Relaxed structures: Fd-3m ZnGa2O4(111) on Pnnm InS(101)

2 cells of ZnGa2O4(111) on 1 of InS(101), with [1-10] along [10-1]; the film is strained by +5.0% and +1.6% in the plane and −2.0% along its normal. The learned potential PET-MAD placed the film on the substrate, for up to three pairs of terminations. DFT then relaxed up to 6 Å on each side of the interface, with the rest of the substrate held and the rest of the film rigid, and the same atoms of each slab alone.

The interface (32 Ga, 32 In, 64 O, 32 S and 16 Zn atoms), relaxed in r2SCAN+rVV10:
176
Lattice="5.9813 0 0 0 10.6999 0 0 0 56" pbc="T T F"
S 3.587 1.556 7.64
S 0.596 3.794 7.598
S 0.738 7.026 7.71
S 3.728 9.033 7.713
In 3.274 6.56 7.847
In 0.283 9.495 7.841
In 1.133 1.46 8.01
In 4.133 3.897 8.006
In 0.435 6.563 10.239
In 3.429 9.486 10.246
S 0.762 1.569 10.606
S 3.756 3.79 10.606
S 3.869 7.008 10.614
S 0.878 9.044 10.612
In 4.206 1.359 10.897
In 1.222 3.999 10.908
In 3.679 6.625 13.172
In 0.689 9.425 13.172
S 4.036 1.636 13.486
S 1.046 3.714 13.486
S 1.173 6.986 13.598
S 4.163 9.064 13.598
In 1.529 1.275 13.912
In 4.52 4.075 13.912
In 1.065 6.625 16.139
In 4.056 9.425 16.139
S 1.422 1.636 16.453
S 4.413 3.714 16.453
S 4.54 6.986 16.565
S 1.549 9.064 16.565
In 4.896 1.275 16.879
In 1.906 4.075 16.879
In 4.432 6.625 19.105
In 1.442 9.425 19.105
S 4.789 1.636 19.42
S 1.798 3.714 19.42
S 1.925 6.986 19.532
S 4.916 9.064 19.532
In 2.282 1.275 19.846
In 5.273 4.075 19.846
In 1.818 6.625 22.072
In 4.809 9.425 22.072
S 2.175 1.636 22.387
S 5.165 3.714 22.387
S 5.292 6.986 22.498
S 2.301 9.064 22.498
In 5.649 1.275 22.813
In 2.658 4.075 22.813
In 2.171 9.443 25.013
In 5.237 6.64 25.056
S 2.669 6.954 25.234
S 5.5 1.601 25.356
S 2.482 3.692 25.366
S 5.696 9.081 25.539
In 5.923 4.023 25.81
In 3.015 1.276 25.856
In 2.436 6.402 27.653
S 3.14 8.894 28.137
In 5.802 9.558 28.147
S 2.85 1.72 28.421
S 5.848 3.762 28.352
S 0.097 7.022 28.372
In 3.416 4.168 28.992
In 0.29 1.479 29.33
Ga 3.193 8.172 30.175
Zn 0.216 6.273 30.582
Zn 3.221 0.909 30.695
O 4.875 1.815 31.102
O 3.245 4.402 31.116
O 1.555 1.81 31.154
O 1.875 7.285 31.185
O 4.531 7.294 31.18
O 0.235 4.478 31.274
O 3.211 9.723 31.259
O 0.218 9.845 31.347
Ga 1.688 3.599 32.146
Ga 4.759 3.606 32.162
Ga 0.212 0.931 32.315
Ga 3.214 6.331 32.364
Ga 1.669 9.021 32.372
Ga 4.745 9.019 32.369
O 0.211 2.706 33.264
O 3.21 2.932 33.319
O 3.206 8.102 33.326
O 1.887 5.321 33.363
O 4.545 5.325 33.368
O 0.216 8.249 33.463
O 1.578 10.685 33.456
O 4.833 10.689 33.453
Zn 3.204 1.027 34.001
Zn 0.225 6.275 33.989
Ga 3.21 4.505 34.599
Ga 0.216 9.903 34.673
Zn 0.216 2.751 35.241
Zn 3.206 8.089 35.304
O 0.22 0.803 35.858
O 1.853 3.751 35.869
O 4.561 3.755 35.867
O 3.21 6.153 35.858
O 1.571 9.105 35.867
O 4.844 9.101 35.869
O 3.211 0.995 35.956
O 0.221 6.345 35.956
Ga 1.712 0.099 36.982
Ga 4.703 0.096 36.98
Ga 3.21 2.772 36.981
Ga 1.713 5.446 36.98
Ga 4.702 5.449 36.982
Ga 0.219 8.122 36.981
O 3.207 4.55 38.005
O 0.216 9.9 38.005
O 1.858 1.791 38.095
O 4.564 1.795 38.093
O 0.215 4.742 38.103
O 1.573 7.145 38.093
O 4.848 7.141 38.095
O 3.206 10.092 38.103
Zn 0.22 2.791 38.697
Zn 3.21 8.141 38.697
Ga 3.209 0.989 39.335
Ga 0.218 6.339 39.335
Zn 3.208 4.538 39.971
Zn 0.218 9.888 39.971
O 1.853 0.185 40.577
O 4.561 0.188 40.575
O 3.21 2.586 40.566
O 1.571 5.538 40.575
O 4.844 5.535 40.577
O 0.22 7.936 40.566
O 0.221 2.779 40.664
O 3.211 8.129 40.664
Ga 1.713 1.88 41.688
Ga 4.702 1.883 41.69
Ga 0.219 4.556 41.689
Ga 1.712 7.233 41.69
Ga 4.703 7.23 41.688
Ga 3.21 9.905 41.689
O 3.207 0.984 42.713
O 0.216 6.333 42.713
O 0.215 1.176 42.811
O 1.573 3.578 42.801
O 4.848 3.574 42.803
O 3.206 6.526 42.811
O 1.858 8.924 42.803
O 4.564 8.928 42.801
Zn 0.22 9.957 43.422
Zn 3.211 4.557 43.488
Ga 3.21 8.085 44.017
Ga 0.219 2.849 44.074
Zn 3.21 1.074 44.636
Zn 0.221 6.303 44.667
O 1.583 1.976 45.248
O 4.835 1.975 45.249
O 4.6 7.396 45.247
O 3.21 9.829 45.241
O 0.219 4.418 45.269
O 1.821 7.396 45.251
O 3.211 4.662 45.424
O 0.22 9.967 45.533
Ga 1.786 9.012 46.31
Ga 4.637 9.011 46.305
Ga 0.217 1.232 46.352
Ga 1.718 3.839 46.568
Ga 4.703 3.841 46.569
Ga 3.21 6.393 46.566
O 3.214 8.246 47.338
O 0.22 2.852 47.371
O 3.21 3.023 47.462
O 1.805 5.529 47.482
O 4.617 5.531 47.484
O 1.638 0.136 47.675
O 4.789 0.142 47.68
Zn 3.21 1.241 47.735
O 0.224 8.369 47.681
Zn 0.221 6.392 47.759
Ga 0.222 10.017 48.401

The strained slab of Fd-3m ZnGa2O4(111) alone (32 Ga, 64 O and 16 Zn atoms), relaxed in r2SCAN+rVV10:
112
Lattice="5.9813 0 0 0 10.6999 0 0 0 32" pbc="T T F"
Ga 3.204 8.03 6.933
Zn 3.203 0.945 7.596
Zn 0.213 6.112 7.609
O 1.792 7.201 7.647
O 4.614 7.199 7.648
O 3.204 9.673 7.659
O 1.624 1.814 7.863
O 4.784 1.814 7.864
O 0.213 4.327 7.873
O 3.203 4.491 7.953
O 0.213 9.797 7.992
Ga 0.213 0.952 8.782
Ga 1.704 3.512 8.772
Ga 4.703 3.513 8.772
Ga 3.204 6.109 8.979
Ga 1.637 9.032 9.034
Ga 4.769 9.033 9.034
O 3.203 8.072 9.806
O 0.212 2.683 9.912
O 3.203 2.929 10.066
O 1.839 5.361 10.079
O 4.569 5.361 10.079
O 0.212 8.212 10.091
O 1.6 10.646 10.088
O 4.807 10.646 10.089
Zn 3.203 1.042 10.671
Zn 0.213 6.265 10.698
Ga 3.203 4.493 11.266
Ga 0.212 9.952 11.325
Zn 0.211 2.777 11.854
Zn 3.202 8.082 11.918
O 0.215 0.812 12.522
O 1.848 3.761 12.532
O 4.556 3.764 12.531
O 3.206 6.162 12.522
O 1.566 9.114 12.531
O 4.839 9.111 12.532
O 3.207 1.005 12.62
O 0.216 6.355 12.62
Ga 1.707 0.109 13.646
Ga 4.699 0.106 13.644
Ga 3.205 2.782 13.645
Ga 1.708 5.456 13.644
Ga 4.698 5.459 13.646
Ga 0.214 8.132 13.645
O 3.202 4.559 14.669
O 0.211 9.909 14.669
O 1.853 1.8 14.758
O 4.559 1.804 14.757
O 0.21 4.752 14.767
O 1.569 7.154 14.757
O 4.843 7.15 14.758
O 3.201 10.102 14.767
Zn 0.215 2.8 15.361
Zn 3.205 8.15 15.361
Ga 3.204 0.998 15.999
Ga 0.214 6.348 15.999
Zn 3.203 4.547 16.635
Zn 0.213 9.897 16.635
O 1.848 0.194 17.24
O 4.556 0.198 17.239
O 3.206 2.596 17.23
O 1.566 5.548 17.239
O 4.839 5.544 17.24
O 0.215 7.946 17.23
O 0.216 2.788 17.328
O 3.207 8.138 17.328
Ga 1.708 1.889 18.352
Ga 4.698 1.892 18.354
Ga 0.214 4.565 18.353
Ga 1.707 7.242 18.354
Ga 4.699 7.239 18.352
Ga 3.205 9.915 18.353
O 3.202 0.993 19.377
O 0.211 6.343 19.377
O 0.21 1.185 19.475
O 1.569 3.587 19.465
O 4.843 3.584 19.466
O 3.201 6.535 19.475
O 1.853 8.934 19.466
O 4.559 8.937 19.465
Zn 0.215 9.966 20.086
Zn 3.206 4.567 20.152
Ga 0.214 2.859 20.738
Ga 3.205 8.095 20.68
Zn 3.205 1.084 21.3
Zn 0.216 6.312 21.331
O 1.578 1.985 21.912
O 4.831 1.985 21.913
O 0.214 4.428 21.933
O 1.817 7.406 21.914
O 4.595 7.406 21.911
O 3.205 9.839 21.905
O 3.206 4.672 22.088
O 0.215 9.976 22.197
Ga 0.212 1.242 23.016
Ga 1.781 9.021 22.974
Ga 4.632 9.021 22.969
Ga 1.713 3.849 23.232
Ga 4.698 3.85 23.233
Ga 3.205 6.403 23.23
O 0.215 2.861 24.035
O 3.209 8.256 24.002
O 3.205 3.033 24.126
O 1.8 5.538 24.146
O 4.612 5.54 24.148
O 1.633 0.145 24.339
O 4.785 0.151 24.344
O 0.219 8.378 24.345
Zn 3.205 1.25 24.398
Zn 0.217 6.401 24.423
Ga 0.217 10.026 25.064
